Relaxed structures: P-3m1 Co2AlSi2(11-20) on P6/mmm TaB2(0001)

3 cells of Co2AlSi2(11-20) on 11 of TaB2(0001), with [1-101] along [5-4-10]; the film is strained by +0.4% and −2.5% in the plane and +0.8% along its normal. The learned potential PET-MAD placed the film on the substrate, for up to three pairs of terminations. DFT then relaxed up to 6 Å on each side of the interface, with the rest of the substrate held and the rest of the film rigid, and the same atoms of each slab alone.

The interface (18 Al, 88 B, 36 Co, 36 Si and 44 Ta atoms), relaxed in r2SCAN+rVV10:
222
Lattice="-1.541 8.0072 0 -10.7869 -2.6691 0 0 0 38.4" pbc="T T F"
B -9.245 -1.782 7.421
B -10.785 -0.891 7.422
B -7.703 -0.891 7.422
B -4.621 -0.891 7.422
B -10.786 0.887 7.421
B -7.704 0.887 7.421
B -4.622 0.887 7.421
B -1.54 0.887 7.421
B -9.244 1.778 7.422
B -6.162 1.778 7.422
B -3.08 1.778 7.422
B -9.245 3.556 7.421
B -6.163 3.556 7.421
B -3.081 3.556 7.421
B -10.785 4.447 7.422
B -7.703 4.447 7.422
B -4.621 4.447 7.422
B -1.539 4.447 7.422
B -7.704 6.225 7.421
B -4.622 6.225 7.421
B -1.54 6.225 7.421
B -3.08 7.116 7.422
Ta -9.246 -0.002 9.05
Ta -6.164 -0.002 9.05
Ta -3.082 -0.002 9.05
Ta -10.787 2.667 9.05
Ta -7.705 2.667 9.05
Ta -4.623 2.667 9.05
Ta -1.541 2.667 9.05
Ta -9.246 5.336 9.05
Ta -6.164 5.336 9.05
Ta -3.082 5.336 9.05
Ta -1.541 8.005 9.05
B -9.247 -1.779 10.686
B -10.787 -0.89 10.686
B -7.705 -0.89 10.686
B -4.623 -0.89 10.686
B -10.788 0.89 10.686
B -7.706 0.89 10.686
B -4.624 0.89 10.686
B -1.542 0.89 10.686
B -9.246 1.779 10.686
B -6.164 1.779 10.686
B -3.082 1.779 10.686
B -9.247 3.559 10.686
B -6.165 3.559 10.686
B -3.083 3.559 10.686
B -10.787 4.448 10.686
B -7.705 4.448 10.686
B -4.623 4.448 10.686
B -1.541 4.448 10.686
B -7.706 6.228 10.686
B -4.624 6.228 10.686
B -1.542 6.228 10.686
B -3.082 7.117 10.686
Ta -9.246 0 12.328
Ta -6.164 0 12.328
Ta -3.082 0 12.328
Ta 0 0 12.328
Ta -10.787 2.669 12.328
Ta -7.705 2.669 12.328
Ta -4.623 2.669 12.328
Ta -1.541 2.669 12.328
Ta -9.246 5.338 12.328
Ta -6.164 5.338 12.328
Ta -3.082 5.338 12.328
B -9.246 -1.779 13.983
B -10.787 -0.89 13.983
B -7.705 -0.89 13.983
B -4.623 -0.89 13.983
B -10.787 0.89 13.983
B -7.705 0.89 13.983
B -4.623 0.89 13.983
B -1.541 0.89 13.983
B -9.246 1.779 13.983
B -6.164 1.779 13.983
B -3.082 1.779 13.983
B -9.246 3.559 13.983
B -6.164 3.559 13.983
B -3.082 3.559 13.983
B -10.787 4.448 13.983
B -7.705 4.448 13.983
B -4.623 4.448 13.983
B -1.541 4.448 13.983
B -7.705 6.228 13.983
B -4.623 6.228 13.983
B -1.541 6.228 13.983
B -3.082 7.117 13.983
Ta -9.243 0.002 15.612
Ta -6.17 -0.007 15.628
Ta -3.09 -0.004 15.611
Ta -10.788 2.672 15.621
Ta -7.707 2.672 15.624
Ta -4.623 2.677 15.618
Ta -1.536 2.674 15.613
Ta -9.242 5.341 15.634
Ta -6.166 5.344 15.62
Ta -3.078 5.335 15.618
Ta -1.539 8.001 15.599
B -9.249 -1.788 17.292
B -10.791 -0.894 17.278
B -7.718 -0.901 17.317
B -4.635 -0.897 17.312
B -10.78 0.89 17.302
B -7.708 0.891 17.302
B -4.631 0.89 17.285
B -1.536 0.9 17.261
B -9.237 1.783 17.316
B -6.163 1.776 17.267
B -3.075 1.795 17.274
B -9.244 3.568 17.339
B -6.155 3.577 17.288
B -3.064 3.573 17.319
B -10.778 4.432 17.31
B -1.532 4.445 17.319
B -7.706 4.466 17.31
B -4.615 4.456 17.304
B -7.721 6.233 17.32
B -4.63 6.223 17.31
B -1.532 6.209 17.282
B -3.091 7.099 17.253
Ta -3.064 0.031 18.786
Ta -7.643 2.671 18.822
Ta -4.639 2.666 18.823
Ta -1.578 7.938 18.768
Ta -9.283 -0.014 18.865
Ta -6.184 -0.005 18.922
Ta -1.49 2.674 18.9
Ta -6.17 5.342 18.932
Ta -9.242 5.388 18.917
Ta -3.08 5.36 18.918
Ta -10.795 2.641 18.951
Co -4.337 0.012 20.884
Co -4.082 4.234 20.935
Co -8.261 1.804 21.009
Si -5.959 1.764 20.971
Al -3.13 2.011 21.029
Co -7.808 6.434 21.023
Co -1.418 6.558 21.035
Al -10.551 -1.681 21.082
Co -10.431 0.624 21.117
Al -7.864 4.17 21.087
Si -1.69 4.218 21.115
Si -3.533 7.43 21.069
Si -8.185 -0.502 21.213
Si -5.623 5.799 21.428
Si -10.279 2.882 21.453
Al -5.281 -0.501 23.022
Co -0.897 0.013 22.992
Co -4.902 1.836 22.959
Co -2.806 3.317 23.048
Al -2.655 5.675 22.963
Co -9.482 -1.122 23.078
Al -9.237 1.2 23.124
Si -0.754 2.527 23.113
Co -9.03 3.558 23.12
Si -11.098 4.501 23.137
Co -6.913 5.074 23.141
Si -8.996 5.956 23.088
Si -6.961 2.649 23.205
Si -4.91 4.168 23.23
Si -2.833 0.951 23.333
Al -10.602 -1.884 25.041
Co -6.252 -1.295 25.034
Co -4.092 0.22 25.038
Si -1.593 4.028 25.046
Co -3.674 4.931 25.022
Co -1.52 6.445 25.006
Si -8.274 -0.444 25.084
Co -10.355 0.455 25.063
Si -6.181 1.08 25.096
Co -8.181 1.994 25.066
Al -3.9 2.579 25.066
Si -10.292 2.874 25.082
Al -8.004 4.354 25.093
Si -5.711 5.804 25.082
Si -3.615 7.301 25.098
Co -9.477 -1.125 27.01
Al -5.172 -0.55 27.015
Co -0.867 0.025 27.01
Si -2.885 0.905 27.035
Al -9.282 1.229 27.015
Co -4.977 1.804 27.01
Si -0.779 2.447 27.033
Si -6.994 2.684 27.035
Co -2.8 3.324 27.01
Co -9.086 3.583 27.01
Si -4.889 4.226 27.033
Si -11.103 4.463 27.035
Co -6.909 5.103 27.01
Al -2.604 5.678 27.015
Si -8.998 6.006 27.033
Co -6.258 -1.292 28.95
Co -4.089 0.193 28.947
Co -10.367 0.488 28.95
Co -8.198 1.972 28.947
Co -3.689 4.936 28.95
Co -1.521 6.42 28.947
Al -10.565 -1.886 28.951
Si -8.284 -0.411 29.027
Si -6.171 1.094 29.029
Al -3.887 2.563 28.951
Si -10.28 2.874 29.029
Si -1.606 4.037 29.027
Al -7.996 4.342 28.951
Si -5.715 5.817 29.027
Si -3.602 7.322 29.029
Co -9.515 -1.122 30.874
Co -0.833 0.023 30.875
Si -2.85 0.956 30.873
Co -4.942 1.802 30.875
Si -0.82 2.396 30.871
Si -6.959 2.736 30.873
Co -2.838 3.326 30.874
Co -9.051 3.582 30.875
Si -4.929 4.176 30.871
Si -11.069 4.515 30.873
Co -6.947 5.106 30.874
Si -9.038 5.955 30.871
Al -5.165 -0.552 31.069
Al -9.274 1.227 31.069
Al -2.597 5.675 31.069

The strained slab of P-3m1 Co2AlSi2(11-20) alone (18 Al, 36 Co and 36 Si atoms), relaxed in r2SCAN+rVV10:
90
Lattice="-1.541 8.0072 0 -10.7869 -2.6691 0 0 0 24" pbc="T T F"
Al -10.511 -1.895 6.969
Al -3.833 2.554 6.969
Al -7.942 4.333 6.969
Co -6.166 -1.321 7.153
Si -8.188 -0.402 7.161
Co -4.066 0.2 7.153
Co -10.275 0.458 7.153
Si -6.153 1.06 7.162
Co -8.175 1.98 7.153
Si -10.263 2.839 7.162
Si -1.511 4.046 7.161
Co -3.598 4.906 7.153
Si -5.62 5.826 7.161
Co -1.498 6.428 7.153
Si -3.585 7.287 7.162
Si -2.833 0.905 9.02
Si -0.722 2.422 9.019
Si -6.942 2.684 9.02
Si -4.831 4.201 9.019
Si -11.052 4.464 9.02
Si -8.94 5.981 9.02
Co -9.428 -1.16 9.083
Al -5.116 -0.561 9.079
Co -0.804 0.038 9.083
Al -9.225 1.218 9.079
Co -4.914 1.817 9.083
Co -2.751 3.289 9.083
Co -9.023 3.597 9.083
Co -6.86 5.068 9.083
Al -2.548 5.667 9.079
Al -10.51 -1.896 11.027
Co -6.201 -1.323 11.017
Si -8.218 -0.449 11.021
Co -4.032 0.2 11.017
Co -10.31 0.457 11.017
Si -6.124 1.106 11.022
Co -8.141 1.98 11.017
Al -3.832 2.553 11.027
Si -10.233 2.885 11.022
Si -1.54 4 11.021
Al -7.942 4.332 11.027
Co -3.632 4.905 11.017
Si -5.649 5.779 11.021
Co -1.463 6.428 11.017
Si -3.556 7.333 11.022
Co -9.422 -1.136 12.968
Al -5.117 -0.562 12.974
Co -0.812 0.013 12.968
Si -2.829 0.893 12.993
Al -9.226 1.218 12.974
Co -4.921 1.793 12.968
Si -0.724 2.435 12.992
Si -6.939 2.672 12.993
Co -2.744 3.312 12.968
Co -9.03 3.572 12.968
Si -4.833 4.215 12.992
Si -11.048 4.452 12.993
Co -6.853 5.092 12.968
Al -2.549 5.666 12.974
Si -8.943 5.994 12.992
Al -10.509 -1.897 14.909
Co -6.202 -1.303 14.908
Co -4.033 0.181 14.906
Co -10.311 0.476 14.908
Co -8.143 1.96 14.906
Al -3.832 2.551 14.909
Al -7.941 4.331 14.909
Co -3.634 4.925 14.908
Co -1.465 6.409 14.906
Si -8.228 -0.423 14.986
Si -6.115 1.083 14.988
Si -10.225 2.862 14.988
Si -1.551 4.026 14.986
Si -5.66 5.805 14.986
Si -3.547 7.311 14.988
Co -9.46 -1.133 16.833
Co -0.777 0.011 16.833
Si -2.795 0.945 16.832
Co -4.886 1.791 16.833
Si -0.764 2.385 16.83
Si -6.904 2.724 16.832
Co -2.782 3.315 16.833
Co -8.996 3.57 16.833
Si -4.873 4.164 16.83
Si -11.013 4.504 16.832
Co -6.891 5.094 16.833
Si -8.983 5.944 16.83
Al -5.11 -0.564 17.028
Al -9.219 1.215 17.028
Al -2.541 5.664 17.028
